Relaxed structures: P4/mmm Ba2Nb5O9(001) on Cmcm HfSi2(010)

4 cells of Ba2Nb5O9(001) on 5 of HfSi2(010), with [010] along [10-2]; the film is strained by −2.1% and −2.4% in the plane and +1.6% along its normal. The learned potential PET-MAD placed the film on the substrate, for up to three pairs of terminations. DFT then relaxed up to 6 Å on each side of the interface, with the rest of the substrate held and the rest of the film rigid, and the same atoms of each slab alone.

The interface (8 Ba, 20 Hf, 20 Nb, 36 O and 40 Si atoms), relaxed in r2SCAN+rVV10:
124
Lattice="-7.2765 3.6495 0 -3.6382 -7.299 0 0 0 38.4" pbc="T T F"
Si -6.371 -5.476 6.765
Si -2.732 -5.476 6.765
Si -8.186 -3.646 6.774
Si -4.547 -3.646 6.774
Si -6.371 -1.827 6.765
Si -2.732 -1.827 6.765
Si -8.186 0.003 6.774
Si -4.547 0.003 6.774
Si -0.909 0.003 6.774
Si -6.371 1.823 6.765
Hf -4.549 -5.476 8.92
Hf -8.187 -1.827 8.92
Hf -4.549 -1.827 8.92
Hf -0.911 -1.827 8.92
Hf -4.549 1.823 8.92
Si -10.006 -3.651 9.579
Si -6.367 -3.651 9.579
Si -2.729 -3.651 9.579
Si -6.367 -0.002 9.579
Si -2.729 -0.002 9.579
Si -8.186 -3.649 11.157
Si -4.548 -3.65 11.157
Si -8.186 0 11.157
Si -4.548 0 11.157
Si -0.91 0 11.157
Hf -6.367 -5.474 11.915
Hf -2.729 -5.474 11.915
Hf -6.367 -1.825 11.915
Hf -2.729 -1.825 11.915
Hf -6.367 1.825 11.915
Si -4.548 -5.474 14.018
Si -10.005 -3.649 14.015
Si -6.367 -3.649 14.015
Si -2.729 -3.65 14.015
Si -8.186 -1.825 14.018
Si -4.548 -1.825 14.018
Si -0.91 -1.825 14.018
Si -6.367 0 14.015
Si -2.729 0 14.015
Si -4.548 1.825 14.018
Hf -8.189 -3.682 16.123
Hf -4.524 -3.64 16.109
Hf -8.186 0 16.084
Hf -4.573 -0.009 16.109
Hf -0.907 0.032 16.123
Si -6.421 -1.872 16.891
Si -2.676 -1.778 16.891
Si -6.367 -5.475 16.971
Si -9.949 -1.844 16.979
Si -6.424 1.843 16.979
Si -4.549 -1.825 18.342
Si -4.36 -5.616 18.632
Si -8.25 -2.11 18.629
Si -0.848 -1.542 18.629
Si -4.737 1.964 18.632
Hf -6.16 -3.751 19.069
Hf -2.591 -3.511 19.061
Hf -6.508 -0.141 19.06
Hf -2.937 0.1 19.069
Hf -10.007 -3.652 20.385
Nb -4.08 -4.722 21.135
Nb -7.424 -2.289 21.145
Nb -1.676 -1.364 21.145
Nb -5.019 1.069 21.136
O -5.772 -3.574 21.225
O -2.796 -3.074 21.214
O -6.304 -0.579 21.214
O -3.328 -0.078 21.226
O -4.419 -6.715 21.575
O -8.319 -4.237 21.575
O -9.426 -1.972 21.573
O -6.951 1.968 21.573
O -4.551 -1.827 23.227
O -6.37 -5.476 23.35
Nb -5.513 -3.612 23.407
Nb -2.761 -2.784 23.426
Nb -6.34 -0.869 23.426
O -8.189 -0.002 23.371
Nb -3.588 -0.041 23.408
Nb -4.562 -6.398 23.62
Nb -8.177 -4.554 23.62
Nb -9.105 -1.817 23.612
Nb -7.272 1.813 23.612
O -10.008 -3.651 23.662
Nb -3.658 -4.559 25.495
Nb -7.27 -2.723 25.495
Nb -1.832 -0.931 25.495
Nb -5.444 0.906 25.495
O -5.452 -3.624 25.559
O -2.764 -2.73 25.562
O -6.338 -0.923 25.562
O -3.649 -0.029 25.559
O -4.573 -6.384 25.727
O -8.166 -4.569 25.727
O -9.09 -1.805 25.722
O -7.287 1.802 25.722
Ba -6.369 -5.475 27.589
Ba -10.008 -3.65 27.589
Ba -4.55 -1.825 27.589
Ba -8.188 0 27.589
O -3.643 -4.566 27.731
O -7.281 -2.741 27.731
O -1.823 -0.916 27.731
O -5.462 0.909 27.731
O -4.551 -6.389 29.746
O -8.189 -4.565 29.746
Nb -3.642 -4.563 29.725
O -5.461 -3.652 29.746
Nb -7.28 -2.738 29.725
O -2.732 -2.74 29.746
O -9.099 -1.827 29.746
O -6.37 -0.915 29.746
Nb -1.823 -0.913 29.725
O -3.642 -0.003 29.746
Nb -5.461 0.911 29.725
O -7.28 1.822 29.746
Ba -6.367 -5.471 31.659
O -3.643 -4.57 31.737
Ba -10.006 -3.647 31.659
O -7.281 -2.745 31.737
Ba -4.548 -1.822 31.659
O -1.824 -0.92 31.737
Ba -8.186 0.003 31.659
O -5.462 0.904 31.737

The strained slab of P4/mmm Ba2Nb5O9(001) alone (8 Ba, 20 Nb and 36 O atoms), relaxed in r2SCAN+rVV10:
64
Lattice="-7.2765 3.6495 0 -3.6382 -7.299 0 0 0 24" pbc="T T F"
O -4.541 -6.393 6.846
O -8.179 -4.568 6.846
O -5.45 -3.656 6.845
O -2.722 -2.744 6.846
O -9.088 -1.831 6.845
O -6.36 -0.919 6.846
O -3.631 -0.006 6.845
O -7.27 1.818 6.845
Nb -3.631 -4.568 6.926
Nb -7.269 -2.744 6.925
Nb -1.812 -0.919 6.924
Nb -5.45 0.906 6.926
Nb -4.541 -6.395 8.914
Nb -8.18 -4.571 8.914
Nb -5.447 -3.658 8.914
Nb -2.722 -2.745 8.914
Nb -9.089 -1.831 8.914
Nb -6.359 -0.918 8.914
Nb -3.629 -0.008 8.914
Nb -7.269 1.818 8.914
O -6.36 -5.481 9.007
O -9.998 -3.656 9.007
O -4.541 -1.832 9.007
O -8.179 -0.007 9.007
Nb -3.631 -4.569 11.003
Nb -7.27 -2.744 11.003
Nb -1.812 -0.919 11.003
Nb -5.451 0.906 11.003
O -4.541 -6.394 11.074
O -8.179 -4.569 11.074
O -5.451 -3.656 11.073
O -2.722 -2.744 11.074
O -9.089 -1.831 11.074
O -6.36 -0.92 11.074
O -3.631 -0.007 11.074
O -7.27 1.818 11.074
Ba -6.359 -5.48 13.02
Ba -9.998 -3.655 13.02
Ba -4.54 -1.83 13.02
Ba -8.178 -0.005 13.02
O -3.633 -4.571 13.162
O -7.271 -2.746 13.162
O -1.814 -0.921 13.162
O -5.452 0.904 13.162
O -4.541 -6.394 15.177
O -8.179 -4.57 15.177
Nb -3.632 -4.568 15.156
O -5.451 -3.657 15.177
Nb -7.27 -2.743 15.156
O -2.722 -2.745 15.177
O -9.089 -1.832 15.177
O -6.36 -0.92 15.177
Nb -1.813 -0.918 15.156
O -3.632 -0.008 15.177
Nb -5.451 0.906 15.156
O -7.27 1.817 15.177
Ba -6.357 -5.476 17.09
Ba -9.996 -3.652 17.09
Ba -4.538 -1.827 17.09
Ba -8.176 -0.002 17.09
O -3.633 -4.575 17.168
O -7.271 -2.75 17.168
O -1.814 -0.925 17.168
O -5.452 0.899 17.168

The interface (8 Ba, 20 Hf, 20 Nb, 36 O and 40 Si atoms), relaxed in r2SCAN+rVV10:
124
Lattice="-7.2765 3.6495 0 -3.6382 -7.299 0 0 0 38.4" pbc="T T F"
Hf -8.189 -3.652 6.586
Hf -4.551 -3.652 6.586
Hf -8.189 -0.002 6.586
Hf -4.551 -0.002 6.586
Hf -0.913 -0.002 6.586
Si -6.37 -5.476 6.792
Si -2.732 -5.476 6.792
Si -6.37 -1.827 6.792
Si -2.732 -1.827 6.792
Si -6.37 1.823 6.792
Si -4.549 -5.478 8.579
Si -8.187 -1.828 8.579
Si -4.549 -1.828 8.579
Si -0.91 -1.828 8.579
Si -4.549 1.821 8.579
Hf -10.005 -3.652 9.422
Hf -6.367 -3.652 9.422
Hf -2.729 -3.652 9.422
Hf -6.367 -0.003 9.422
Hf -2.729 -0.003 9.422
Si -6.367 -5.474 11.495
Si -2.729 -5.474 11.495
Si -8.186 -3.649 11.497
Si -4.548 -3.65 11.497
Si -6.367 -1.825 11.495
Si -2.729 -1.825 11.495
Si -8.186 0 11.497
Si -4.548 0 11.497
Si -0.91 0 11.497
Si -6.367 1.825 11.495
Hf -4.548 -5.474 13.597
Hf -8.186 -1.825 13.597
Hf -4.548 -1.825 13.597
Hf -0.91 -1.825 13.597
Hf -4.548 1.825 13.597
Si -9.998 -3.653 14.367
Si -2.729 -3.658 14.354
Si -6.375 -3.646 14.367
Si -6.367 0 14.362
Si -2.729 0.009 14.353
Si -8.186 -3.649 15.94
Si -4.556 -3.649 15.906
Si -8.189 -0.016 15.908
Si -4.545 0.016 15.908
Si -0.901 0 15.906
Hf -2.729 -1.825 16.586
Hf -6.352 -5.466 16.673
Hf -2.744 -5.483 16.673
Hf -6.368 -1.806 16.674
Hf -6.366 1.806 16.674
Si -4.548 -5.474 18.847
Si -10.003 -3.674 18.797
Si -6.37 -3.625 18.797
Si -2.667 -3.574 18.774
Si -4.466 -1.883 18.772
Si -8.212 -1.835 18.795
Si -0.991 -1.766 18.772
Si -2.79 -0.075 18.774
Si -6.367 0 18.846
Si -4.523 1.836 18.795
Nb -8.187 -3.648 20.926
Nb -2.73 -1.823 21.024
Nb -4.548 -5.473 21.547
Nb -6.368 0.001 21.543
O -6.423 -4.592 21.613
O -3.661 -3.594 21.616
O -9.95 -2.703 21.614
O -7.251 -1.872 21.611
O -4.491 -0.886 21.618
O -1.799 -0.053 21.616
O -8.245 0.89 21.618
O -5.485 1.875 21.611
Nb -6.341 -4.578 23.618
Nb -3.658 -3.678 23.628
Nb -10.034 -2.718 23.618
Nb -7.259 -1.794 23.619
Nb -4.576 -0.893 23.628
Nb -1.802 0.032 23.627
Nb -8.16 0.896 23.627
Nb -5.477 1.798 23.618
O -5.457 -2.735 23.675
O -9.097 -0.909 23.676
O -3.64 0.913 23.676
O -7.279 2.739 23.675
Nb -4.549 -5.472 25.655
Nb -8.188 -3.648 25.66
Nb -2.73 -1.823 25.664
Nb -6.369 0.002 25.656
O -6.37 -4.562 25.803
O -3.641 -3.645 25.806
O -10.004 -2.733 25.803
O -7.276 -1.825 25.803
O -4.548 -0.91 25.806
O -1.819 0 25.806
O -8.188 0.914 25.805
O -5.46 1.829 25.803
Ba -5.458 -2.733 27.726
Ba -9.096 -0.909 27.726
Ba -3.639 0.916 27.726
Ba -7.277 2.741 27.726
O -4.551 -5.474 27.868
O -8.189 -3.649 27.868
O -2.732 -1.824 27.868
O -6.37 0 27.868
Nb -4.55 -5.471 29.862
O -6.369 -4.56 29.883
Nb -8.188 -3.646 29.862
O -3.64 -3.648 29.884
O -10.007 -2.736 29.883
O -7.278 -1.823 29.884
Nb -2.731 -1.822 29.862
O -4.55 -0.911 29.883
Nb -6.369 0.003 29.862
O -1.821 0.002 29.884
O -8.188 0.914 29.883
O -5.459 1.826 29.884
Ba -5.456 -2.73 31.797
Ba -9.095 -0.905 31.797
Ba -3.637 0.919 31.797
Ba -7.275 2.744 31.797
O -4.551 -5.478 31.874
O -8.189 -3.653 31.874
O -2.732 -1.829 31.874
O -6.37 -0.004 31.874

The interface (8 Ba, 20 Hf, 20 Nb, 36 O and 40 Si atoms), relaxed in r2SCAN+rVV10:
124
Lattice="-7.2765 3.6495 0 -3.6382 -7.299 0 0 0 38.4" pbc="T T F"
Si -4.549 -5.474 6.66
Si -8.187 -1.825 6.66
Si -4.549 -1.825 6.66
Si -0.911 -1.825 6.66
Si -4.549 1.825 6.66
Hf -10.008 -3.65 7.364
Hf -6.369 -3.65 7.364
Hf -2.731 -3.65 7.364
Hf -6.369 0 7.364
Hf -2.731 0 7.364
Si -6.368 -5.472 9.431
Si -2.73 -5.472 9.431
Si -8.19 -3.647 9.436
Si -4.551 -3.647 9.436
Si -6.368 -1.822 9.431
Si -2.73 -1.822 9.431
Si -8.19 0.003 9.436
Si -4.551 0.003 9.436
Si -0.913 0.003 9.436
Si -6.368 1.827 9.431
Hf -4.548 -5.474 11.547
Hf -8.186 -1.825 11.547
Hf -4.548 -1.825 11.547
Hf -0.91 -1.825 11.547
Hf -4.548 1.825 11.547
Si -10.005 -3.649 12.305
Si -6.367 -3.649 12.305
Si -2.729 -3.65 12.305
Si -6.367 0 12.305
Si -2.729 0 12.305
Si -8.186 -3.649 13.857
Si -4.548 -3.65 13.857
Si -8.186 0 13.857
Si -4.548 0 13.857
Si -0.91 0 13.857
Hf -6.367 -5.474 14.616
Hf -2.729 -5.474 14.616
Hf -6.367 -1.825 14.616
Hf -2.729 -1.825 14.616
Hf -6.367 1.825 14.616
Si -4.541 -5.509 16.713
Si -6.401 -3.659 16.712
Si -10.012 -3.637 16.733
Si -2.694 -3.641 16.712
Si -4.554 -1.79 16.713
Si -0.92 -1.832 16.732
Si -6.36 -0.013 16.733
Si -4.537 1.831 16.732
Si -8.186 -1.825 16.761
Si -2.729 0 16.763
Hf -4.547 -3.65 18.647
Hf -8.22 -3.639 18.871
Hf -8.152 -0.012 18.87
Hf -4.535 0.032 18.866
Hf -0.922 -0.033 18.866
Si -6.367 1.824 18.963
Si -6.215 -5.355 19.742
Si -2.849 -5.327 19.736
Si -6.246 -1.974 19.736
Si -2.879 -1.946 19.741
Nb -8.185 -1.826 21.524
Nb -2.728 -0.002 21.527
Nb -6.366 1.823 21.548
O -5.72 -5.336 21.638
O -2.866 -4.822 21.637
O -8.894 -3.749 21.645
O -6.228 -2.481 21.637
O -3.374 -1.967 21.638
O -0.815 -0.723 21.644
O -7.476 0.096 21.646
O -4.64 0.719 21.643
Nb -4.547 -3.651 21.656
Nb -9.091 -3.673 23.723
Nb -0.887 -0.911 23.722
Nb -7.279 0.019 23.723
Nb -4.568 0.907 23.722
O -3.64 -6.389 23.768
Nb -5.466 -5.467 23.763
O -7.276 -4.562 23.767
Nb -2.737 -4.575 23.762
Nb -6.356 -2.729 23.762
O -1.818 -2.742 23.767
Nb -3.627 -1.837 23.763
O -5.454 -0.914 23.768
Nb -4.547 -3.652 25.753
Nb -8.185 -1.827 25.759
Nb -2.728 -0.003 25.759
Nb -6.366 1.822 25.769
O -5.47 -5.473 25.878
O -2.732 -4.578 25.878
O -9.083 -3.656 25.87
O -6.361 -2.725 25.878
O -3.623 -1.831 25.878
O -0.904 -0.902 25.869
O -7.287 0.002 25.87
O -4.551 0.898 25.869
Ba -3.636 -6.388 27.819
Ba -7.274 -4.563 27.819
Ba -1.817 -2.738 27.819
Ba -5.455 -0.913 27.819
O -4.548 -3.654 27.961
O -8.186 -1.829 27.961
O -2.729 -0.005 27.961
O -6.367 1.82 27.961
O -5.456 -5.478 29.976
O -2.728 -4.565 29.976
O -9.094 -3.653 29.976
Nb -4.547 -3.651 29.955
O -6.366 -2.74 29.976
Nb -8.185 -1.827 29.955
O -3.637 -1.828 29.976
O -0.909 -0.916 29.976
O -7.275 -0.003 29.976
Nb -2.728 -0.002 29.955
O -4.547 0.909 29.976
Nb -6.366 1.823 29.955
Ba -3.634 -6.385 31.89
Ba -7.272 -4.56 31.89
Ba -1.815 -2.735 31.89
Ba -5.453 -0.91 31.89
O -4.548 -3.658 31.967
O -8.186 -1.834 31.967
O -2.729 -0.009 31.967
O -6.367 1.816 31.967
